Relaxed structures: I-42d ZnSiAs2(101) on P63cm GdInO3(11-20)

4 cells of ZnSiAs2(101) on 1 of GdInO3(11-20), with [010] along [1-100]; the film is strained by +0.4% and −2.1% in the plane and +0.8% along its normal. The learned potential PET-MAD placed the film on the substrate, for up to three pairs of terminations. DFT then relaxed up to 6 Å on each side of the interface, with the rest of the substrate held and the rest of the film rigid, and the same atoms of each slab alone.

The interface (80 As, 36 Gd, 36 In, 108 O, 40 Si and 40 Zn atoms), relaxed in r2SCAN+rVV10:
340
Lattice="10.9525 0 0 0 12.2973 0 0 0 57.6" pbc="T T F"
O 0.003 7.527 6.706
O 3.524 11.443 6.849
O 3.769 7.412 6.89
O 7.191 7.411 6.889
O 7.435 11.443 6.852
In 3.654 9.431 6.966
In 7.307 9.431 6.968
In 0.005 9.548 6.96
O 0.003 11.552 6.996
O 1.835 2.772 7.89
O 9.123 2.772 7.891
O 5.478 3.892 7.924
Gd 5.479 6.188 7.924
Gd 1.866 0.413 7.954
Gd 9.09 0.413 7.955
Gd 1.792 6.724 7.954
Gd 9.167 6.723 7.954
O 1.825 9.138 7.991
O 9.137 9.137 7.992
O 5.479 9.775 7.998
Gd 5.478 12.138 8.002
O 0.003 5.42 8.662
O 3.878 1.168 8.81
O 7.076 1.169 8.809
In 0.002 3.266 8.761
In 3.65 3.323 8.768
In 7.306 3.324 8.768
O 3.415 5.459 8.941
O 7.542 5.459 8.94
O 0.002 1.105 9.073
O 5.477 7.318 9.81
O 2.017 11.567 9.895
O 8.938 11.568 9.894
In 1.832 9.492 10.044
In 9.124 9.492 10.043
O 1.647 7.374 10.075
O 9.309 7.374 10.076
In 5.478 9.425 10.054
O 5.479 11.514 10.181
O 0 3.683 10.942
Gd 0.001 0.019 11.001
Gd 3.659 0.497 10.999
Gd 7.295 0.497 10.999
O 3.65 2.997 10.951
O 7.303 2.997 10.951
Gd 0.001 6.076 10.991
Gd 3.638 6.527 10.994
Gd 7.316 6.528 10.994
O 3.647 9.078 11.005
O 7.309 9.077 11.004
O 0.001 9.889 11.002
O 5.476 5.388 11.838
O 1.672 1.216 11.933
O 9.28 1.216 11.933
In 1.826 3.312 12.022
In 5.476 3.312 12.02
In 9.126 3.312 12.022
O 1.984 5.388 12.113
O 8.968 5.388 12.113
O 5.476 1.216 12.198
O 0 7.364 12.899
O 3.492 11.536 12.983
O 7.461 11.536 12.983
In 0 9.46 13.076
In 3.65 9.46 13.075
In 7.303 9.46 13.075
O 3.804 7.364 13.164
O 7.149 7.364 13.164
O 0 11.536 13.259
Gd 1.825 0.435 14.129
Gd 9.127 0.435 14.129
O 1.825 2.973 14.129
O 9.127 2.973 14.129
O 5.476 3.688 14.129
Gd 5.476 6.125 14.129
Gd 1.825 6.583 14.129
Gd 9.127 6.583 14.129
O 1.825 9.122 14.129
O 9.127 9.122 14.129
O 5.476 9.837 14.129
Gd 5.476 12.274 14.129
O 0 5.388 14.999
O 3.804 1.216 15.095
O 7.149 1.216 15.095
In 0 3.312 15.182
In 3.65 3.312 15.184
In 7.303 3.312 15.184
O 3.492 5.388 15.275
O 7.461 5.388 15.275
O 0 1.216 15.36
O 5.476 7.364 16.06
O 1.984 11.536 16.145
O 8.968 11.536 16.145
In 1.826 9.46 16.236
In 5.476 9.46 16.238
In 9.126 9.46 16.236
O 1.672 7.364 16.325
O 9.28 7.364 16.325
O 5.476 11.536 16.421
Gd 3.651 0.435 17.291
Gd 7.302 0.435 17.291
O 3.651 2.973 17.291
O 7.302 2.973 17.291
O 0 3.688 17.291
Gd 0 6.125 17.291
Gd 3.651 6.583 17.291
Gd 7.302 6.583 17.291
O 3.651 9.122 17.291
O 7.302 9.122 17.291
O 0 9.837 17.291
Gd 0 12.274 17.291
O 5.476 5.388 18.161
O 1.672 1.216 18.256
O 9.28 1.216 18.256
In 1.826 3.312 18.345
In 5.476 3.312 18.344
In 9.126 3.312 18.345
O 1.984 5.388 18.436
O 8.968 5.388 18.436
O 5.476 1.216 18.521
O 0 7.364 19.222
O 3.492 11.536 19.307
O 7.461 11.536 19.307
In 0 9.46 19.4
In 3.65 9.46 19.398
In 7.303 9.46 19.398
O 3.804 7.364 19.487
O 7.149 7.364 19.487
O 0.009 11.533 19.558
Gd 1.849 0.421 20.435
Gd 9.125 0.406 20.406
O 9.118 2.949 20.447
O 5.47 3.692 20.449
Gd 5.472 6.122 20.43
Gd 9.126 6.64 20.445
Gd 5.473 12.239 20.436
O 1.849 2.958 20.463
Gd 1.814 6.619 20.453
O 9.123 9.138 20.493
O 1.828 9.151 20.451
O 5.478 9.839 20.455
O 10.933 5.367 21.315
O 3.83 1.216 21.439
O 7.136 1.231 21.362
In 3.674 3.322 21.529
In 7.296 3.329 21.498
In 10.946 3.28 21.475
O 0.01 1.17 21.606
O 3.461 5.396 21.597
O 7.489 5.392 21.553
O 5.516 7.314 22.294
O 8.909 11.482 22.411
O 2.026 11.571 22.466
O 1.552 7.378 22.617
In 5.438 9.405 22.58
In 1.874 9.472 22.593
O 9.288 7.374 22.656
In 9.083 9.433 22.703
O 5.486 11.526 22.764
Gd 10.897 0.008 23.476
Gd 7.308 0.575 23.473
Gd 10.929 6.008 23.521
Gd 7.288 6.435 23.537
Gd 3.621 6.576 23.545
O 3.658 8.91 23.494
Gd 3.705 0.484 23.581
O 3.741 2.914 23.628
O 7.176 3.022 23.583
O 0.016 3.64 23.553
O 7.206 8.888 23.734
O 0.024 9.889 23.685
O 9.301 1.318 24.211
O 5.416 5.438 24.35
O 1.552 1.274 24.563
In 1.879 3.357 24.565
O 8.978 5.33 24.574
O 1.954 5.388 24.588
In 9.077 3.296 24.667
O 5.542 1.213 24.928
In 5.477 3.44 24.884
Zn 6.749 9.326 25.544
Zn 0.663 9.566 25.489
As 2.667 10.853 25.743
As 8.239 11.152 25.841
Zn 1.468 0.553 26.433
Zn 6.526 0.555 26.49
As 5.081 8.408 27.024
As 8.027 2.461 27.095
As 10.382 8.346 27.123
As 2.603 2.6 27.193
Si 6.458 4.156 27.481
Si 3.779 10.29 27.65
Si 9.266 10.365 27.717
As 7.847 6.104 27.916
As 2.461 6.226 27.993
Si 1.378 4.241 28.223
As 10.719 12.243 28.163
As 5.109 12.171 28.296
Si 1.027 7.926 28.841
Si 6.559 7.875 28.793
Si 9.378 1.741 28.865
Si 3.919 1.77 28.966
As 5.247 3.635 29.457
As 10.544 3.687 29.534
As 2.42 9.722 29.48
As 7.889 9.722 29.507
Zn 3.768 5.487 30.029
Zn 9.085 5.611 29.976
Zn 1.09 11.641 30.11
Zn 6.563 11.626 30.136
As 8.004 1.201 30.72
As 5.24 7.329 30.708
As 10.696 7.319 30.733
As 2.489 1.224 30.754
Zn 1.072 3.08 31.396
Zn 6.575 3.06 31.376
Zn 3.82 9.185 31.364
Zn 9.3 9.19 31.372
As 2.435 4.954 32.053
As 7.911 4.954 32.053
As 5.173 11.103 32.053
As 10.649 11.103 32.053
Si 3.808 0.642 32.612
Si 9.284 0.642 32.612
Si 1.07 6.79 32.612
Si 6.546 6.79 32.612
As 5.115 2.497 33.243
As 10.591 2.497 33.243
As 2.377 8.646 33.243
As 7.853 8.646 33.243
Si 3.805 4.354 33.87
Si 9.282 4.354 33.87
Si 1.067 10.503 33.87
Si 6.544 10.503 33.87
As 2.437 0.038 34.427
As 7.913 0.038 34.427
As 5.175 6.187 34.427
As 10.651 6.187 34.427
Zn 1.062 1.916 35.13
Zn 6.539 1.916 35.13
Zn 3.801 8.065 35.13
Zn 9.277 8.065 35.13
As 2.501 3.777 35.749
As 7.977 3.777 35.749
As 5.239 9.926 35.749
As 10.715 9.926 35.749
Zn 1.06 5.633 36.372
Zn 6.536 5.633 36.372
Zn 3.798 11.781 36.372
Zn 9.274 11.781 36.372
As 5.173 1.367 37.069
As 10.649 1.367 37.069
As 2.435 7.516 37.069
As 7.911 7.516 37.069
Si 3.808 3.203 37.628
Si 9.284 3.203 37.628
Si 1.07 9.352 37.628
Si 6.546 9.352 37.628
As 5.115 5.059 38.26
As 10.591 5.059 38.26
As 2.377 11.207 38.26
As 7.853 11.207 38.26
Si 1.067 0.767 38.887
Si 6.544 0.767 38.887
Si 3.805 6.915 38.887
Si 9.282 6.915 38.887
As 2.437 2.6 39.444
As 7.913 2.6 39.444
As 5.175 8.748 39.444
As 10.651 8.748 39.444
Zn 1.062 4.478 40.147
Zn 6.539 4.478 40.147
Zn 3.801 10.626 40.147
Zn 9.277 10.626 40.147
As 5.239 0.19 40.765
As 10.715 0.19 40.765
As 2.501 6.338 40.765
As 7.977 6.338 40.765
Zn 3.798 2.045 41.389
Zn 9.274 2.045 41.389
Zn 1.06 8.194 41.389
Zn 6.536 8.194 41.389
As 5.173 3.928 42.086
As 10.649 3.928 42.086
As 2.435 10.077 42.086
As 7.911 10.077 42.086
Si 3.808 5.765 42.645
Si 9.284 5.765 42.645
Si 1.07 11.913 42.645
Si 6.546 11.913 42.645
As 2.377 1.471 43.276
As 7.853 1.471 43.276
As 5.115 7.62 43.276
As 10.591 7.62 43.276
Si 1.067 3.328 43.903
Si 6.544 3.328 43.903
Si 3.805 9.477 43.903
Si 9.282 9.477 43.903
As 2.437 5.161 44.46
As 7.913 5.161 44.46
As 5.175 11.31 44.46
As 10.651 11.31 44.46
Zn 3.801 0.891 45.163
Zn 9.277 0.891 45.163
Zn 1.062 7.039 45.163
Zn 6.539 7.039 45.163
As 5.244 2.746 45.789
As 10.72 2.746 45.789
As 2.487 8.9 45.775
As 7.963 8.9 45.775
Zn 3.826 4.627 46.381
Zn 9.303 4.627 46.381
Zn 0.98 10.683 46.462
Zn 6.457 10.683 46.462
As 2.373 0.314 47.031
As 7.849 0.314 47.031
As 5.173 6.518 47.086
As 10.65 6.518 47.086
Si 1.086 2.188 47.689
Si 6.562 2.188 47.689
Si 3.768 8.345 47.678
Si 9.245 8.345 47.678
As 2.395 4.053 48.252
As 7.871 4.053 48.252
Si 4.117 12.1 48.426
Si 9.593 12.1 48.426
As 5.168 10.083 48.528
As 10.645 10.083 48.528
Si 1.051 5.907 48.95
Si 6.527 5.907 48.95
As 2.252 7.905 49.477
As 7.728 7.905 49.477
As 5.359 1.397 49.569
As 10.835 1.397 49.569
Zn 4.222 3.542 49.755
Zn 9.698 3.542 49.755
Zn 3.891 6.589 50.46
Zn 9.367 6.589 50.46
As 0.117 5.141 50.979
As 5.593 5.141 50.979

The strained slab of I-42d ZnSiAs2(101) alone (80 As, 40 Si and 40 Zn atoms), relaxed in r2SCAN+rVV10:
160
Lattice="10.9525 0 0 0 12.2973 0 0 0 40.32" pbc="T T F"
As 2.869 11.124 7.434
As 8.345 11.124 7.434
Zn 1.16 9.665 7.931
Zn 6.636 9.665 7.93
Zn 1.5 0.413 8.681
Zn 6.976 0.413 8.68
As 2.631 2.572 8.87
As 8.107 2.572 8.87
As 4.983 8.371 8.948
As 10.46 8.371 8.949
Si 3.782 10.366 9.472
Si 9.257 10.366 9.472
As 2.414 6.175 9.892
As 7.89 6.175 9.892
Si 1.387 4.143 10.041
Si 6.863 4.142 10.041
As 5.13 12.209 10.156
As 10.606 12.209 10.156
Si 3.827 1.768 10.746
Si 9.303 1.768 10.745
Si 1.022 7.924 10.742
Si 6.497 7.925 10.742
As 2.418 9.755 11.322
As 7.894 9.755 11.322
As 5.108 3.635 11.411
As 10.584 3.635 11.41
Zn 3.713 5.569 11.953
Zn 9.189 5.569 11.952
Zn 1.069 11.631 12.041
Zn 6.545 11.631 12.041
As 2.5 1.212 12.626
As 7.976 1.212 12.626
As 5.21 7.366 12.638
As 10.686 7.366 12.638
Zn 1.078 3.056 13.306
Zn 6.554 3.056 13.306
Zn 3.777 9.225 13.254
Zn 9.253 9.225 13.254
As 2.415 4.96 13.956
As 7.891 4.96 13.956
As 5.153 11.109 13.956
As 10.629 11.109 13.956
Si 3.788 0.648 14.515
Si 9.264 0.648 14.515
Si 1.05 6.796 14.515
Si 6.526 6.796 14.515
As 5.095 2.503 15.146
As 10.572 2.503 15.146
As 2.357 8.652 15.146
As 7.833 8.652 15.146
Si 3.786 4.36 15.773
Si 9.262 4.36 15.773
Si 1.047 10.509 15.773
Si 6.524 10.509 15.773
As 2.417 0.044 16.33
As 7.893 0.044 16.33
As 5.155 6.193 16.33
As 10.632 6.193 16.33
Zn 1.043 1.922 17.033
Zn 6.519 1.922 17.033
Zn 3.781 8.071 17.033
Zn 9.257 8.071 17.033
As 2.481 3.783 17.651
As 7.957 3.783 17.651
As 5.219 9.931 17.651
As 10.695 9.931 17.651
Zn 1.04 5.638 18.275
Zn 6.516 5.638 18.275
Zn 3.778 11.787 18.275
Zn 9.254 11.787 18.275
As 5.153 1.373 18.972
As 10.629 1.373 18.972
As 2.415 7.522 18.972
As 7.891 7.522 18.972
Si 3.788 3.209 19.531
Si 9.264 3.209 19.531
Si 1.05 9.358 19.531
Si 6.526 9.358 19.531
As 5.095 5.064 20.163
As 10.572 5.064 20.163
As 2.357 11.213 20.163
As 7.833 11.213 20.163
Si 1.047 0.773 20.79
Si 6.524 0.773 20.79
Si 3.786 6.921 20.79
Si 9.262 6.921 20.79
As 2.417 2.606 21.346
As 7.893 2.606 21.346
As 5.155 8.754 21.346
As 10.632 8.754 21.346
Zn 1.043 4.484 22.049
Zn 6.519 4.484 22.049
Zn 3.781 10.632 22.049
Zn 9.257 10.632 22.049
As 5.219 0.196 22.668
As 10.695 0.196 22.668
As 2.481 6.344 22.668
As 7.957 6.344 22.668
Zn 3.778 2.051 23.292
Zn 9.254 2.051 23.292
Zn 1.04 8.2 23.292
Zn 6.516 8.2 23.292
As 5.153 3.934 23.989
As 10.629 3.934 23.989
As 2.415 10.083 23.989
As 7.891 10.083 23.989
Si 3.788 5.771 24.548
Si 9.264 5.771 24.548
Si 1.05 11.919 24.548
Si 6.526 11.919 24.548
As 2.357 1.477 25.179
As 7.833 1.477 25.179
As 5.095 7.626 25.179
As 10.572 7.626 25.179
Si 1.047 3.334 25.806
Si 6.524 3.334 25.806
Si 3.786 9.483 25.806
Si 9.262 9.483 25.806
As 2.417 5.167 26.363
As 7.893 5.167 26.363
As 5.155 11.316 26.363
As 10.632 11.316 26.363
Zn 3.781 0.896 27.066
Zn 9.257 0.896 27.066
Zn 1.043 7.045 27.066
Zn 6.519 7.045 27.066
As 5.224 2.752 27.691
As 10.7 2.752 27.691
As 2.467 8.906 27.678
As 7.944 8.906 27.678
Zn 3.807 4.633 28.284
Zn 9.283 4.633 28.284
Zn 0.961 10.689 28.365
Zn 6.437 10.689 28.365
As 2.353 0.32 28.934
As 7.83 0.32 28.934
As 5.154 6.524 28.989
As 10.63 6.524 28.989
Si 1.066 2.194 29.592
Si 6.542 2.194 29.592
Si 3.749 8.351 29.581
Si 9.225 8.351 29.581
As 2.375 4.059 30.155
As 7.852 4.059 30.155
Si 4.097 12.105 30.328
Si 9.573 12.105 30.328
As 5.149 10.088 30.43
As 10.625 10.088 30.43
Si 1.031 5.913 30.853
Si 6.507 5.913 30.853
As 2.232 7.911 31.38
As 7.708 7.911 31.38
As 5.339 1.403 31.472
As 10.816 1.403 31.472
Zn 4.202 3.548 31.658
Zn 9.679 3.548 31.658
Zn 3.871 6.594 32.362
Zn 9.347 6.594 32.362
As 0.097 5.146 32.882
As 5.573 5.146 32.882
